Relaxed crystal structures

NiIr2Pt6 (Immm), relaxed in r2SCAN:
{"group": "Immm", "cell": {"a": 8.238, "b": 8.269, "c": 3.867}, "sites": [["Ni", "2a", 0, 0, 0], ["Ir", "4e", 0.3342, 0, 0], ["Pt", "4g", 0, 0.3329, 0], ["Pt", "8n", 0.3357, 0.3378, 0]]}

NiPt6Ga2 (C2/m), relaxed in r2SCAN:
{"group": "C2/m", "cell": {"a": 8.532, "b": 4.015, "c": 8.064, "beta": 107.43}, "sites": [["Ni", "2a", 0, 0, 0], ["Pt", "4i", 0.348, 0, 0.0885], ["Ga", "4i", 0.6716, 0, 0.2337], ["Pt", "4i", -0.0031, 0, 0.3182], ["Pt", "4i", 0.3331, 0, 0.4395]]}

NiIr2Sn6 (Immm), relaxed in r2SCAN:
{"group": "Immm", "cell": {"a": 4.475, "b": 13.386, "c": 6.308}, "sites": [["Ni", "2a", 0, 0, 0], ["Ir", "4g", 0, 0.3344, 0], ["Sn", "4j", 0.5, 0, 0.2425], ["Sn", "8l", 0, 0.1646, 0.2465]]}

Co2NiSn6 (Immm), relaxed in r2SCAN:
{"group": "Immm", "cell": {"a": 4.355, "b": 13.075, "c": 6.161}, "sites": [["Ni", "2a", 0, 0, 0], ["Co", "4g", 0, 0.334, 0], ["Sn", "4j", 0.5, 0, 0.2517], ["Sn", "8l", 0, 0.1679, 0.2509]]}

Co2NiGe6 (Immm), relaxed in r2SCAN:
{"group": "Immm", "cell": {"a": 3.973, "b": 11.923, "c": 5.612}, "sites": [["Ni", "2a", 0, 0, 0], ["Co", "4g", 0, 0.3339, 0], ["Ge", "4j", 0.5, 0, 0.2524], ["Ge", "8l", 0, 0.1684, 0.2513]]}

NiPt6Zn2 (C2/m), relaxed in r2SCAN:
{"group": "C2/m", "cell": {"a": 8.494, "b": 3.922, "c": 8.14, "beta": 106.41}, "sites": [["Ni", "2a", 0, 0, 0], ["Pt", "4i", 0.3405, 0, 0.1011], ["Zn", "4i", 0.6704, 0, 0.2218], ["Pt", "4i", 0.0004, 0, 0.3202], ["Pt", "4i", 0.3346, 0, 0.4461]]}

NiPt6Zn2 (I4/mmm), relaxed in r2SCAN:
{"group": "I4/mmm", "cell": {"a": 2.776, "c": 33.395}, "sites": [["Ni", "2a", 0, 0, 0], ["Pt", "4e", 0, 0, 0.4494], ["Pt", "4e", 0, 0, 0.1121], ["Zn", "4e", 0, 0, 0.3343], ["Pt", "4e", 0, 0, 0.2191]]}

NiPt6Zn2 (Amm2), relaxed in r2SCAN:
{"group": "Amm2", "cell": {"a": 3.923, "b": 3.918, "c": 33.58}, "sites": [["Ni", "2b", 0.5, 0, 0], ["Ni", "2a", 0, 0, 0.5001], ["Pt", "2a", 0, 0, 0.0507], ["Pt", "2b", 0.5, 0, 0.5503], ["Pt", "2b", 0.5, 0, 0.112], ["Pt", "2a", 0, 0, 0.6116], ["Zn", "2a", 0, 0, 0.1651], ["Zn", "2b", 0.5, 0, 0.6646], ["Pt", "2b", 0.5, 0, 0.2186], ["Pt", "2a", 0, 0, 0.7186], ["Zn", "2a", 0, 0, 0.2767], ["Pt", "2b", 0.5, 0, 0.7766], ["Pt", "2b", 0.5, 0, 0.3338], ["Pt", "2a", 0, 0, 0.8338], ["Zn", "2a", 0, 0, 0.391], ["Pt", "2b", 0.5, 0, 0.8909], ["Pt", "2b", 0.5, 0, 0.4491], ["Pt", "2a", 0, 0, 0.9491]]}
